Relaxed structures from a DFT study of these cases:
- C on O's site with added F near the interface of amorphous SiO2 on amorphous InGaZnO4 (model 2)
- C on O's site near the interface of amorphous SiO2 on amorphous InGaZnO4 (model 2)

They can include metastable forms and reference structures, such as a clean host or a free molecule. Learned potentials proposed many of the starting structures, and made any amorphous part.

A periodic cell (CFGa20In20O149Si35Zn20, charge +1), relaxed in r2SCAN:
246
Lattice="11 0 0 0 11 0 0 0 26.7144" pbc="T T T"
O 4.74 3.218 0.001
In 10.977 9.04 0.043
O 3.487 9.053 0.12
Zn 9.022 1.179 0.239
O 6.994 1.524 0.183
In 8.432 5.883 0.157
Zn 10.729 3.537 0.601
O 7.22 4.029 0.594
O 6.68 6.969 0.759
O 6.753 9.534 0.911
Zn 5.887 0.242 0.965
O 9.728 10.546 0.986
Ga 2.531 10.513 1.08
Zn 2.657 7.555 1.22
O 9.693 7.786 1.256
Zn 2.355 2.536 1.722
O 3.944 6.234 1.71
O 4.221 0.042 1.768
O 9.563 2.43 1.818
O 1.435 9.169 1.807
O 1.035 4.069 2.003
O 9.098 5.338 2.134
O 1.622 0.833 2.151
In 8.452 9.231 2.237
Zn 10.569 0.707 2.432
Zn 10.691 6.597 2.378
In 7.892 3.448 2.586
In 5.71 6.654 2.604
O 1.475 6.832 2.945
O 3.484 3.289 3.032
In 2.809 5.227 3.176
O 6.611 1.988 3.341
Ga 4.577 10.23 3.414
O 7.466 7.633 3.454
O 8.936 10.795 3.529
Ga 1.661 8.579 3.624
In 0.03 3.568 3.743
O 6.754 5.067 3.659
O 3.563 8.718 3.707
O 6.37 10.169 3.762
Ga 8.495 5.989 3.861
Zn 4.83 2.364 4.004
Zn 1.937 0.811 4.232
O 0.166 1.609 4.247
Ga 7.37 0.659 4.411
O 9.149 4.08 4.416
O 3.884 0.585 4.463
O 4.432 6.215 4.46
O 10.053 6.773 4.456
O 0.953 9.983 4.619
Zn 10.091 0.057 5.115
O 1.52 4.629 5.05
Zn 6.905 8.668 5.105
Ga 5.755 5.116 5.34
Ga 3.728 7.667 5.487
O 8.652 1.343 5.623
O 4.606 3.599 5.606
O 1.817 7.734 5.563
Ga 2.77 3.584 6.033
O 5.049 8.954 5.974
In 0.257 6.303 6.111
O 6.69 6.732 6.142
O 8.319 9.554 6.106
O 6.201 0.938 6.197
O 2.359 1.772 6.198
In 9.041 3.247 6.401
O 7.062 4.231 6.439
Ga 1.116 9.439 6.456
In 4.346 10.999 6.452
O 10.964 10.91 6.898
O 9.576 5.31 7.14
O 4 6.647 7.126
Zn 7.89 0.385 7.247
Zn 6.156 2.659 7.215
O 2.723 9.835 7.244
Ga 0.865 1.453 7.294
Ga 7.775 5.809 7.338
O 10.895 3.001 7.378
Zn 5.61 7.724 7.496
O 10.917 8.286 7.477
Ga 9.126 8.856 7.557
O 2.782 4.043 7.811
O 8.064 2.252 8.12
O 1.085 6.091 8.235
Ga 2.954 5.833 8.359
O 8.303 7.437 8.419
O 4.479 0.567 8.517
Zn 3.358 2.372 8.657
Zn 0.078 4.442 8.668
O 8.452 10.161 8.762
O 1.675 1.302 8.932
O 5.448 3.043 8.968
O 7.122 5.379 9.075
O 5.469 8.716 9.057
In 3.579 9.679 9.138
Ga 0.673 7.766 9.275
O 2.613 7.743 9.656
Ga 8.625 2.678 9.791
Ga 5.655 4.621 9.869
Ga 8.731 6.192 9.864
O 3.906 5.448 9.99
O 0.52 9.529 10.042
Zn 9.934 10.645 9.964
O 9.467 4.401 10.088
O 10.044 1.568 10.189
In 7.163 8.983 10.174
In 5.24 1.315 10.383
Ga 0.857 2.001 10.383
O 10.389 7.026 10.408
O 3.546 2.507 10.617
O 1.128 3.867 10.6
O 3.556 10.582 11.031
O 7.365 2.177 11.098
Ga 3.568 7.089 11.217
O 7.89 7.165 11.225
Ga 2.939 4.112 11.296
O 6.163 10.6 11.279
O 8.801 9.809 11.478
O 5.873 4.752 11.69
In 1.613 10.092 11.718
Zn 10.587 4.369 11.791
O 5.249 7.752 11.816
O 1.087 1.093 11.928
O 2.686 5.791 12.288
In 9.631 8.029 12.262
In 7.712 0.458 12.367
O 2.756 8.405 12.425
In 4.586 9.611 12.615
Zn 6.718 3.373 12.685
In 6.639 6.406 12.793
F 10.804 6.314 12.949
O 3.277 3.37 12.989
Zn 1.534 7.178 13.349
O 0.299 9.025 13.319
O 6.164 1.756 13.467
In 1.975 1.853 13.636
C 10.244 3.512 13.595
O 7.759 4.73 13.717
O 8.283 7.479 13.865
O 2.224 10.732 13.892
O 8.782 0.659 14.007
O 10.922 2.595 14.06
O 5.439 10.448 14.242
In 3.325 4.964 14.274
O 5.127 6.219 14.368
Si 0.991 9.907 14.559
Si 5.552 0.965 14.752
Si 8.878 4.166 14.76
O 4.074 1.584 15.152
O 2.121 6.469 15.157
O 0.009 10.99 15.197
O 2.087 3.238 15.277
Si 9.394 10.948 15.285
Si 8.112 8.05 15.385
O 8.938 9.411 15.446
O 6.51 8.205 15.547
Si 5.23 7.262 15.634
O 3.956 8.253 15.623
O 8.129 3.072 15.676
O 1.407 8.891 15.73
O 9.715 5.117 15.793
O 6.424 1.164 16.115
Si 3.324 2.663 16.11
Si 2.485 7.763 16.106
O 4.279 4.018 16.226
O 8.987 0.73 16.628
Si 7.811 1.822 16.652
O 8.535 7.154 16.658
O 5.204 6.359 16.977
Si 9.362 5.878 17.198
O 2.893 2.006 17.474
Si 4.825 4.893 17.513
O 2.528 7.563 17.689
O 6.069 4.135 18.101
O 10.583 6.388 18.131
O 7.801 2.32 18.187
O 8.523 4.906 18.167
O 0.624 0.848 18.37
O 3.672 4.915 18.622
Si 1.892 1.832 18.719
Si 7.504 3.803 18.74
O 1.323 3.251 19.226
Si 2.587 7.968 19.261
O 9.827 9.815 19.269
O 3.014 9.501 19.514
Si 10.792 0.106 19.564
Si 10.855 6.644 19.729
O 2.865 1.147 19.813
O 1.139 7.607 19.859
O 3.662 7.073 20.052
Si 3.8 5.475 20.154
O 7.451 3.843 20.342
O 9.871 1.191 20.358
O 0.097 5.211 20.468
O 9.669 7.482 20.462
Si 2.55 10.713 20.495
Si 1.215 4.042 20.639
Si 9.256 9.041 20.625
O 0.951 10.608 20.598
O 5.251 5.206 20.738
O 2.628 4.759 20.993
O 7.665 9.098 20.982
Si 6.457 4.447 21.475
Si 9.351 0.645 21.804
O 0.945 2.917 21.772
O 9.802 10.039 21.84
O 7.73 0.592 21.901
O 3.193 10.729 21.949
Si 7.195 10.068 22.229
O 5.799 3.227 22.298
O 5.602 9.933 22.306
O 7.218 5.508 22.389
O 10.009 1.566 22.95
Si 4.368 10.667 23.035
Si 0.435 2.309 23.178
O 9.562 5.033 23.432
O 8.753 7.452 23.388
O 4.903 1.097 23.562
Si 8.208 5.93 23.591
Si 5.287 2.651 23.694
O 7.804 9.793 23.715
O 1.363 1.261 24.024
O 3.921 3.385 24.227
O 0.436 3.518 24.231
O 0.907 6.034 24.281
O 3.785 9.87 24.303
Si 8.829 8.725 24.389
Si 10.738 4.93 24.511
O 6.451 2.924 24.801
O 3.212 7.319 24.812
O 10.28 9.211 24.828
O 7.554 5.709 25.021
Si 3.963 8.66 25.345
Si 2.024 6.381 25.398
O 5.556 8.378 25.435
Si 1.187 1.284 25.651
Si 3.436 3.545 25.756
O 8.128 8.273 25.81
O 2.698 4.967 25.952
O 10.221 4.943 26.07
O 10.771 1.852 26.2
O 2.367 2.364 26.275
O 1.508 10.819 26.251
Si 6.361 2.989 26.421
Si 6.696 8.305 26.548
O 1.277 7.173 26.595

A periodic cell (CFGa20In20O149Si35Zn20, charge +2, net moment 1 μB), relaxed in r2SCAN:
246
Lattice="11 0 0 0 11 0 0 0 26.7144" pbc="T T T"
In 10.975 9.024 0.03
In 8.418 5.875 0.139
O 3.477 9.045 0.107
Zn 9.024 1.163 0.233
O 6.996 1.511 0.181
Zn 10.727 3.529 0.592
O 7.22 4.014 0.588
O 6.656 6.95 0.748
Zn 5.873 0.221 0.932
O 6.738 9.513 0.912
O 9.723 10.528 0.983
Ga 2.528 10.494 1.078
Zn 2.659 7.54 1.207
O 9.694 7.767 1.242
Zn 2.36 2.516 1.708
O 3.927 6.218 1.724
O 4.22 0.023 1.768
O 9.579 2.416 1.839
O 1.442 9.145 1.813
O 1.038 4.054 2.001
O 9.089 5.325 2.121
O 1.616 0.816 2.154
In 8.45 9.202 2.217
Zn 10.565 0.673 2.428
Zn 10.693 6.574 2.354
In 7.884 3.43 2.568
In 5.701 6.638 2.599
O 1.459 6.807 2.978
O 3.462 3.258 3.057
In 2.793 5.2 3.175
O 6.612 1.97 3.348
O 7.454 7.617 3.449
Ga 4.57 10.212 3.413
O 8.934 10.753 3.528
Ga 1.664 8.561 3.621
In 0.007 3.511 3.711
O 6.744 5.048 3.654
O 3.564 8.696 3.726
Ga 8.486 5.975 3.837
O 6.356 10.142 3.791
Zn 4.829 2.337 3.998
Zn 1.926 0.774 4.222
O 0.16 1.568 4.272
Ga 7.372 0.624 4.387
O 9.138 4.05 4.397
O 10.034 6.77 4.444
O 3.867 0.567 4.461
O 4.421 6.184 4.478
O 0.955 9.945 4.642
Zn 10.086 0.005 5.122
O 1.509 4.579 5.063
Zn 6.906 8.646 5.115
Ga 5.752 5.089 5.331
Ga 3.735 7.638 5.498
O 8.629 1.278 5.627
O 4.606 3.563 5.626
O 1.826 7.706 5.596
Ga 2.763 3.523 6.035
In 0.278 6.272 6.042
O 5.034 8.932 6.008
O 6.691 6.722 6.138
O 8.316 9.525 6.139
O 6.171 0.925 6.221
O 2.363 1.71 6.263
In 8.998 3.184 6.357
O 7.063 4.218 6.439
Ga 1.129 9.4 6.479
In 4.316 10.993 6.453
O 10.946 10.853 6.923
O 9.601 5.263 7.063
Zn 6.107 2.658 7.202
O 3.991 6.62 7.165
Zn 7.84 0.347 7.252
Ga 0.841 1.397 7.328
Ga 7.811 5.806 7.296
O 2.711 9.84 7.291
O 10.838 2.921 7.354
Zn 5.615 7.688 7.506
O 10.952 8.261 7.539
Ga 9.167 8.864 7.582
O 2.756 3.974 7.822
O 8.033 2.221 8.135
Ga 2.937 5.747 8.345
O 1.078 6.04 8.276
O 8.425 7.376 8.392
O 4.462 0.568 8.539
Zn 10.927 4.456 8.49
Zn 3.284 2.304 8.705
O 8.434 10.135 8.796
O 1.573 1.299 9.014
O 5.404 3.074 8.959
O 7.088 5.431 9.03
O 5.503 8.699 9.061
In 3.631 9.653 9.147
Ga 0.671 7.697 9.309
O 2.58 7.786 9.721
Ga 8.593 2.68 9.8
Ga 5.654 4.653 9.832
Ga 8.678 6.185 9.854
O 9.449 4.402 10.008
O 3.881 5.444 10.005
Zn 9.876 10.674 10.013
In 7.131 9.038 10.242
O 0.311 9.373 10.213
In 5.296 1.351 10.344
O 9.99 1.581 10.308
Ga 0.79 2.047 10.475
O 10.474 6.806 10.533
O 3.538 2.449 10.678
O 1.191 3.855 10.798
O 3.546 10.547 11.041
O 7.301 2.219 11.098
Ga 3.562 7.104 11.246
O 7.94 7.223 11.209
Ga 3.037 4.123 11.313
O 6.147 10.653 11.331
Zn 10.79 4.992 11.508
O 8.751 9.857 11.543
O 5.923 4.841 11.639
In 1.613 10.051 11.678
O 5.261 7.797 11.809
O 1.146 1.069 11.968
O 2.671 5.788 12.322
In 9.676 8.122 12.267
In 7.711 0.534 12.417
O 2.787 8.397 12.47
Zn 6.541 3.416 12.699
In 4.576 9.643 12.668
In 6.665 6.476 12.78
O 3.687 3.442 12.976
F 10.842 6.405 13.08
O 0.361 9.096 13.335
In 2.403 1.819 13.403
O 6.221 1.783 13.549
C 10.225 3.749 13.466
Zn 1.586 7.246 13.455
O 10.977 2.857 13.568
O 7.699 4.772 13.71
O 8.318 7.515 13.843
O 8.983 0.861 13.902
O 2.387 10.722 13.867
In 3.4 5.022 14.269
O 5.509 10.462 14.278
O 5.185 6.277 14.375
Si 1.108 9.977 14.55
Si 8.818 4.264 14.747
Si 5.608 0.97 14.821
O 2.09 3.163 15.025
O 0.122 0.068 15.167
Si 9.502 0.074 15.183
O 4.115 1.583 15.186
O 2.189 6.496 15.205
O 8.916 9.571 15.231
Si 8.189 8.156 15.341
O 8.166 3.073 15.582
O 6.597 8.19 15.618
Si 5.308 7.259 15.689
O 4.043 8.26 15.718
O 1.507 8.941 15.714
O 9.663 5.174 15.783
Si 3.233 2.667 16.038
O 6.49 1.183 16.17
O 4.135 4.052 16.218
Si 2.55 7.798 16.154
O 9.078 0.794 16.558
Si 7.894 1.867 16.635
O 8.793 7.375 16.613
O 5.276 6.286 16.986
Si 9.333 5.971 17.192
O 2.691 2.05 17.371
Si 4.775 4.853 17.521
O 2.522 7.583 17.729
O 8.253 5.117 18.029
O 7.96 2.447 18.132
O 5.954 3.953 18.069
O 10.551 6.274 18.2
O 0.532 0.845 18.374
O 3.632 4.946 18.629
Si 1.797 1.836 18.689
Si 7.447 3.874 18.68
O 1.259 3.252 19.235
Si 2.554 7.968 19.311
O 9.803 9.791 19.297
Si 10.743 0.1 19.592
O 2.986 9.497 19.558
O 2.835 1.143 19.716
Si 10.827 6.61 19.785
O 1.096 7.597 19.873
O 3.615 7.065 20.11
Si 3.769 5.468 20.177
O 7.444 3.913 20.281
O 9.812 1.174 20.384
O 0.083 5.197 20.549
O 9.632 7.456 20.487
Si 2.528 10.75 20.487
O 0.929 10.645 20.614
Si 1.193 4.013 20.669
O 5.232 5.198 20.727
Si 9.227 9.019 20.652
O 2.618 4.714 21.007
O 7.636 9.079 20.997
Si 6.456 4.457 21.456
Si 9.315 0.623 21.836
O 0.933 2.867 21.779
O 7.695 0.57 21.932
O 9.777 10.018 21.864
O 3.189 10.828 21.931
Si 7.156 10.044 22.242
O 5.828 3.219 22.28
O 5.562 9.912 22.299
O 7.215 5.515 22.371
O 9.983 1.542 22.977
Si 4.348 10.681 23.028
Si 0.415 2.279 23.19
O 9.549 5.013 23.43
O 8.76 7.438 23.393
O 4.928 1.087 23.571
Si 8.201 5.92 23.584
Si 5.308 2.646 23.679
O 7.762 9.761 23.727
O 1.349 1.235 24.032
O 3.936 3.375 24.212
O 0.426 3.499 24.231
O 0.897 6.017 24.279
O 3.748 9.867 24.279
Si 8.811 8.712 24.392
Si 10.727 4.912 24.505
O 6.466 2.92 24.792
O 3.199 7.311 24.803
O 10.256 9.219 24.83
O 7.535 5.697 25.008
Si 3.946 8.66 25.324
Si 2.019 6.364 25.39
O 5.541 8.387 25.422
Si 1.182 1.268 25.656
Si 3.441 3.529 25.739
O 8.115 8.249 25.814
O 2.7 4.95 25.939
O 10.21 4.93 26.066
O 10.77 1.841 26.211
O 2.371 2.346 26.27
O 1.494 10.802 26.261
Si 6.363 2.975 26.409
Si 6.676 8.289 26.54
O 1.274 7.152 26.595
O 4.742 3.201 26.705

A periodic cell (CFGa20In20O149Si35Zn20, charge +1), relaxed in r2SCAN:
246
Lattice="11 0 0 0 11 0 0 0 26.7144" pbc="T T T"
In 8.426 5.809 0.11
In 10.989 9.024 0.051
Zn 9.029 1.155 0.234
O 6.995 1.466 0.178
O 3.522 9.038 0.165
Zn 10.738 3.507 0.599
O 7.251 3.971 0.554
O 6.722 6.917 0.754
O 6.777 9.488 0.905
Zn 5.888 0.184 0.976
O 9.738 10.532 0.988
Ga 2.536 10.508 1.1
Zn 2.653 7.555 1.239
O 9.717 7.782 1.272
Zn 2.36 2.53 1.712
O 3.943 6.227 1.691
O 4.218 0.049 1.789
O 9.56 2.414 1.812
O 1.424 9.166 1.812
O 1.03 4.068 2.006
O 9.087 5.321 2.118
O 1.612 0.835 2.16
In 8.474 9.211 2.241
Zn 10.56 0.701 2.438
Zn 10.695 6.553 2.356
In 7.887 3.433 2.578
In 5.711 6.645 2.58
O 3.494 3.297 3.006
O 1.464 6.824 2.958
In 2.808 5.224 3.167
O 6.59 1.992 3.339
Ga 4.541 10.246 3.449
O 7.455 7.631 3.453
O 8.919 10.793 3.523
O 6.739 5.059 3.639
Ga 1.6 8.584 3.632
In 0.021 3.572 3.745
O 3.504 8.742 3.71
Ga 8.48 5.981 3.842
O 6.338 10.173 3.758
Zn 4.811 2.369 4.011
Zn 1.896 0.811 4.248
O 0.142 1.616 4.263
Ga 7.352 0.652 4.387
O 9.135 4.064 4.414
O 4.408 6.231 4.419
O 3.833 0.61 4.478
O 10.037 6.75 4.461
O 0.889 9.991 4.628
Zn 10.062 0.064 5.136
O 1.501 4.617 5.075
Zn 6.866 8.671 5.1
Ga 5.715 5.125 5.312
Ga 3.689 7.695 5.44
O 8.606 1.324 5.622
O 4.565 3.613 5.612
O 1.762 7.761 5.568
O 4.997 8.997 5.954
Ga 2.741 3.583 6.084
In 0.243 6.29 6.112
O 6.617 6.731 6.118
O 8.291 9.555 6.097
O 6.137 0.961 6.205
O 2.327 1.776 6.283
In 9.011 3.216 6.398
O 7.039 4.222 6.39
In 4.28 0.056 6.483
Ga 1.063 9.446 6.471
O 10.936 10.929 6.937
O 3.935 6.669 7.041
Zn 7.801 0.353 7.233
Zn 6.091 2.693 7.219
O 9.552 5.275 7.151
Ga 7.73 5.798 7.282
O 2.655 9.905 7.26
Ga 0.844 1.449 7.393
O 10.829 2.972 7.472
Zn 5.528 7.742 7.47
O 10.868 8.309 7.527
Ga 9.05 8.844 7.573
O 2.771 4.068 7.857
O 7.976 2.215 8.094
O 1.063 6.073 8.226
Ga 2.946 5.874 8.326
O 8.241 7.381 8.33
O 4.4 0.668 8.56
Zn 10.935 4.498 8.674
Zn 3.288 2.454 8.796
O 8.316 10.12 8.77
O 5.392 3.106 8.983
O 7.12 5.28 9.021
O 5.324 8.763 9.013
O 1.627 1.348 9.074
In 3.482 9.793 9.161
Ga 0.59 7.738 9.295
O 2.493 7.855 9.642
Ga 8.522 2.607 9.763
O 4.087 5.771 9.826
Ga 8.651 6.125 9.777
Ga 5.606 4.685 9.898
Zn 9.722 10.607 10.053
O 9.938 1.51 10.198
O 9.357 4.286 10.153
In 6.925 9.04 10.234
O 10.338 6.796 10.315
O 0.232 9.396 10.287
In 5.246 1.444 10.395
Ga 0.701 1.962 10.502
O 3.604 2.711 10.769
O 0.946 3.797 10.901
O 3.389 10.68 11.038
O 7.31 2.141 11.107
Ga 3.656 7.197 11.077
O 7.793 7.162 11.072
O 5.98 10.71 11.299
O 8.53 9.808 11.504
Ga 2.689 3.986 11.63
O 5.941 4.78 11.736
O 5.28 7.959 11.771
In 1.53 10.098 11.764
Zn 10.221 4.153 11.924
In 9.48 8.002 12.039
O 0.883 1.076 12.089
O 2.987 5.762 12.25
O 2.793 8.407 12.377
In 7.509 0.407 12.544
Zn 7.032 3.459 12.629
In 6.572 6.527 12.687
In 4.43 9.784 12.696
Zn 1.724 6.921 13.165
O 8.488 4.619 13.324
O 2.763 3.418 13.381
C 0.058 7.815 13.444
O 6.205 2.01 13.548
O 0.389 9.238 13.517
O 10.617 3.415 13.715
O 9.03 0.697 13.823
O 8.057 7.5 13.795
In 1.246 1.984 13.893
O 2.449 10.763 13.892
O 5.713 10.612 14.101
In 3.575 5.019 14.337
O 5.334 6.225 14.414
Si 9.367 4.02 14.61
F 10.581 7.466 14.698
Si 1.286 10.014 14.696
Si 5.651 1.101 14.778
Si 9.537 10.968 15.146
O 0.193 0.126 15.152
O 2.321 6.463 15.182
O 4.175 1.538 15.271
Si 8.182 8.072 15.312
O 8.976 9.469 15.262
O 8.386 3.017 15.415
O 4.113 8.261 15.633
O 1.747 2.58 15.742
Si 5.376 7.258 15.718
O 9.937 4.997 15.78
O 6.629 8.228 15.778
O 1.626 8.984 15.857
O 6.604 1.238 16.082
Si 2.642 7.757 16.123
Si 3.244 2.442 16.22
O 4.013 3.977 16.216
O 9.15 0.733 16.506
Si 8.026 1.876 16.519
O 8.777 7.166 16.496
O 5.209 6.232 16.96
Si 9.446 5.839 17.095
Si 4.75 4.78 17.489
O 3.219 1.942 17.732
O 2.678 7.517 17.7
O 8.045 2.432 18.026
O 5.999 3.921 17.951
O 8.351 5.039 17.971
O 10.612 6.255 18.136
O 0.785 0.792 18.426
Si 7.488 3.832 18.589
O 3.681 4.888 18.663
Si 2.046 1.779 18.834
O 1.428 3.205 19.267
Si 2.642 7.939 19.265
O 9.884 9.791 19.258
O 3.054 9.476 19.517
Si 10.879 0.058 19.576
Si 10.895 6.59 19.71
O 1.17 7.572 19.792
O 2.902 1.103 20.031
O 3.683 7.054 20.108
O 7.452 3.852 20.196
Si 3.835 5.459 20.186
O 9.953 1.15 20.357
O 9.715 7.446 20.436
O 0.163 5.179 20.483
Si 9.302 9.006 20.606
O 0.98 10.502 20.639
Si 2.578 10.618 20.577
Si 1.28 4.012 20.667
O 5.307 5.209 20.716
O 2.688 4.73 21.049
O 7.708 9.062 20.962
Si 6.529 4.435 21.402
Si 9.402 0.607 21.794
O 0.982 2.894 21.796
O 9.831 9.995 21.837
O 7.779 0.556 21.88
O 3.186 10.505 22.038
Si 7.244 10.031 22.213
O 5.888 3.235 22.268
O 7.336 5.484 22.291
O 5.652 9.896 22.313
O 10.041 1.532 22.95
Si 4.418 10.621 23.053
Si 0.464 2.279 23.189
O 4.903 1.108 23.435
O 9.619 4.996 23.416
O 8.816 7.42 23.376
Si 8.265 5.896 23.544
Si 5.326 2.64 23.64
O 7.843 9.755 23.705
O 1.389 1.227 24.03
O 3.967 3.377 24.198
O 0.474 3.485 24.25
O 0.939 6.014 24.284
Si 8.868 8.689 24.381
O 3.912 9.925 24.409
Si 10.779 4.902 24.51
O 6.479 2.85 24.774
O 3.205 7.357 24.81
O 10.31 9.191 24.833
O 7.571 5.659 24.955
Si 2.051 6.378 25.399
Si 3.999 8.655 25.387
O 5.576 8.296 25.458
Si 1.214 1.267 25.655
Si 3.47 3.533 25.727
O 8.159 8.219 25.795
O 2.751 4.964 25.926
O 10.243 4.918 26.064
O 10.794 1.825 26.208
O 2.39 2.363 26.263
O 1.54 10.805 26.26
Si 6.379 2.928 26.393
Si 6.735 8.256 26.547
O 1.293 7.147 26.605
O 4.768 3.191 26.689

A periodic cell (CFGa20In20O149Si35Zn20, charge +1), relaxed in r2SCAN:
246
Lattice="11 0 0 0 11 0 0 0 26.7144" pbc="T T T"
O 4.763 3.204 0.01
In -0.001 9.04 0.038
O 3.502 9.057 0.107
Zn 9.048 1.181 0.245
O 7.023 1.524 0.22
In 8.464 5.886 0.163
Zn 10.758 3.533 0.598
O 7.237 4.036 0.613
O 6.698 6.965 0.753
O 6.773 9.529 0.914
Zn 5.907 0.235 0.976
O 9.752 10.546 0.99
Ga 2.548 10.515 1.072
Zn 2.676 7.56 1.213
O 9.713 7.785 1.251
Zn 2.378 2.538 1.717
O 3.961 6.239 1.706
O 4.236 0.041 1.767
O 9.59 2.438 1.824
O 1.452 9.17 1.799
O 1.059 4.073 2
O 1.642 0.837 2.146
O 9.121 5.343 2.141
In 8.474 9.235 2.236
Zn 10.592 0.711 2.43
Zn 10.709 6.601 2.381
In 7.914 3.452 2.595
In 5.73 6.653 2.598
O 1.491 6.838 2.943
O 3.498 3.293 3.035
In 2.824 5.232 3.168
O 6.625 2.001 3.351
Ga 4.586 10.237 3.418
O 7.482 7.641 3.452
O 8.945 10.805 3.526
Ga 1.669 8.587 3.619
In 0.043 3.575 3.737
O 6.773 5.076 3.668
O 3.57 8.726 3.704
O 6.38 10.179 3.763
Ga 8.511 5.999 3.865
Zn 4.846 2.374 4.012
Zn 1.953 0.821 4.232
O 0.181 1.617 4.24
Ga 7.383 0.666 4.411
O 9.168 4.094 4.424
O 3.899 0.594 4.467
O 4.445 6.226 4.455
O 10.066 6.788 4.463
O 0.961 9.992 4.61
O 1.527 4.643 5.044
Zn 10.1 0.072 5.108
Zn 6.913 8.673 5.102
Ga 5.764 5.131 5.345
Ga 3.732 7.676 5.476
O 8.663 1.362 5.621
O 4.617 3.613 5.608
O 1.821 7.745 5.562
Ga 2.778 3.601 6.024
O 5.055 8.963 5.964
In 0.263 6.313 6.117
O 8.326 9.564 6.097
O 6.214 0.953 6.206
O 2.361 1.791 6.188
O 6.693 6.75 6.153
In 9.046 3.27 6.406
Ga 1.122 9.453 6.447
In 4.365 0.002 6.453
O 7.065 4.249 6.455
O 10.971 10.925 6.888
O 4.003 6.652 7.115
Zn 7.907 0.409 7.243
Zn 6.166 2.671 7.231
O 9.571 5.338 7.161
O 2.728 9.85 7.234
Ga 0.866 1.472 7.281
O 10.901 3.025 7.375
Ga 7.77 5.831 7.356
Zn 5.595 7.745 7.498
O 10.922 8.307 7.482
Ga 9.132 8.872 7.549
O 2.791 4.057 7.802
O 8.081 2.275 8.125
O 1.082 6.109 8.232
Ga 2.949 5.85 8.347
O 8.289 7.479 8.444
O 4.476 0.589 8.513
Zn 3.365 2.378 8.629
Zn 0.084 4.457 8.681
O 8.473 10.191 8.747
O 1.681 1.301 8.914
O 5.47 3.051 8.992
O 7.122 5.411 9.094
O 5.448 8.751 9.051
In 3.546 9.718 9.142
Ga 0.668 7.798 9.283
O 2.608 7.76 9.629
Ga 8.647 2.69 9.796
Ga 5.656 4.638 9.878
Ga 8.735 6.215 9.886
Zn 9.959 10.661 9.945
O 3.895 5.456 9.985
O 0.558 9.572 10.044
O 9.462 4.422 10.125
In 7.179 9 10.121
O 10.071 1.583 10.184
In 5.215 1.328 10.4
Ga 0.89 2.014 10.37
O 10.372 7.082 10.413
O 1.111 3.893 10.55
O 3.517 2.525 10.589
O 3.536 10.629 11.036
O 7.405 2.183 11.108
Ga 2.911 4.144 11.243
Ga 3.517 7.112 11.199
O 7.874 7.187 11.247
O 6.164 10.598 11.239
O 8.809 9.829 11.456
O 5.868 4.753 11.699
Zn 10.6 4.332 11.808
O 5.207 7.725 11.791
In 1.586 10.158 11.766
O 1.108 1.173 11.951
O 2.591 5.837 12.239
In 7.713 0.45 12.342
In 9.567 8.05 12.306
O 2.712 8.45 12.406
In 4.592 9.591 12.548
Zn 6.748 3.374 12.672
In 6.616 6.41 12.795
O 3.234 3.44 12.94
F 10.723 6.315 12.946
Zn 1.451 7.246 13.317
O 0.218 9.047 13.341
O 6.081 1.743 13.359
C 10.312 3.478 13.631
In 2.05 1.907 13.668
O 7.818 4.733 13.671
O 8.181 7.536 13.933
O 2.067 10.79 13.948
O 8.548 0.495 14.127
O 0.044 2.647 14.183
In 3.25 5.059 14.208
O 5.387 10.42 14.196
O 5.064 6.241 14.323
Si 5.48 0.953 14.647
Si 0.847 9.953 14.607
Si 8.906 4.149 14.742
O 3.984 1.579 15.019
O 2.02 6.546 15.107
O 10.816 10.972 15.266
O 2.323 3.509 15.359
Si 9.211 10.881 15.432
Si 8.015 7.972 15.507
O 3.851 8.316 15.549
O 8.097 3.084 15.645
Si 5.072 7.261 15.618
O 6.414 8.105 15.713
O 8.816 9.339 15.712
O 9.79 5.083 15.751
O 1.294 8.941 15.765
O 6.301 1.192 16.022
Si 3.454 2.672 16.134
Si 2.392 7.818 16.083
O 4.691 3.677 16.458
Si 7.642 1.874 16.624
O 8.801 0.761 16.724
O 8.448 6.958 16.693
O 4.726 6.291 16.856
Si 9.454 5.79 17.193
O 2.783 1.878 17.325
Si 4.914 4.859 17.555
O 2.438 7.616 17.665
O 7.395 2.447 18.11
O 6.386 4.858 18.135
O 10.632 6.449 18.092
O 8.883 4.657 18.194
O 0.592 0.783 18.344
Si 1.877 1.76 18.643
Si 7.556 3.927 18.735
O 3.826 4.631 18.708
O 1.34 3.183 19.179
Si 2.595 7.913 19.248
O 9.84 9.758 19.276
Si 10.796 0.055 19.563
O 3.058 9.422 19.579
O 2.886 1.077 19.709
Si 10.877 6.611 19.713
O 3.7 6.948 19.899
O 1.178 7.54 19.913
Si 3.82 5.369 20.167
O 9.869 1.144 20.346
O 7.458 3.878 20.334
O 0.079 5.145 20.396
O 9.687 7.433 20.462
Si 2.577 10.687 20.478
Si 1.199 3.981 20.588
Si 9.269 8.99 20.633
O 0.976 10.584 20.587
O 5.213 5.174 20.895
O 2.589 4.724 20.973
O 7.678 9.048 20.991
Si 6.486 4.429 21.513
O 0.929 2.864 21.732
Si 9.358 0.606 21.798
O 9.817 10 21.84
O 7.738 0.551 21.885
O 3.224 10.796 21.93
Si 7.199 10.033 22.222
O 5.904 3.161 22.324
O 5.605 9.907 22.292
O 7.25 5.501 22.41
O 10.012 1.532 22.942
Si 4.384 10.661 23.027
Si 0.44 2.28 23.156
O 9.593 5.027 23.428
O 8.791 7.446 23.397
O 4.953 1.062 23.599
Si 8.245 5.926 23.601
Si 5.347 2.616 23.714
O 7.807 9.774 23.711
O 1.371 1.241 24.011
O 3.978 3.365 24.225
O 0.457 3.499 24.2
O 0.942 6.015 24.278
O 3.778 9.842 24.269
Si 8.848 8.724 24.39
Si 10.77 4.912 24.503
O 6.498 2.905 24.83
O 3.245 7.3 24.817
O 10.293 9.226 24.829
O 7.592 5.705 25.032
Si 3.98 8.655 25.334
Si 2.053 6.365 25.398
O 5.577 8.393 25.431
Si 1.204 1.278 25.639
Si 3.47 3.528 25.748
O 8.148 8.273 25.811
O 2.729 4.948 25.945
O 10.252 4.928 26.062
O 10.793 1.851 26.195
O 1.522 10.815 26.246
O 2.393 2.35 26.259
Si 6.387 2.984 26.446
Si 6.715 8.304 26.546
O 1.301 7.161 26.59
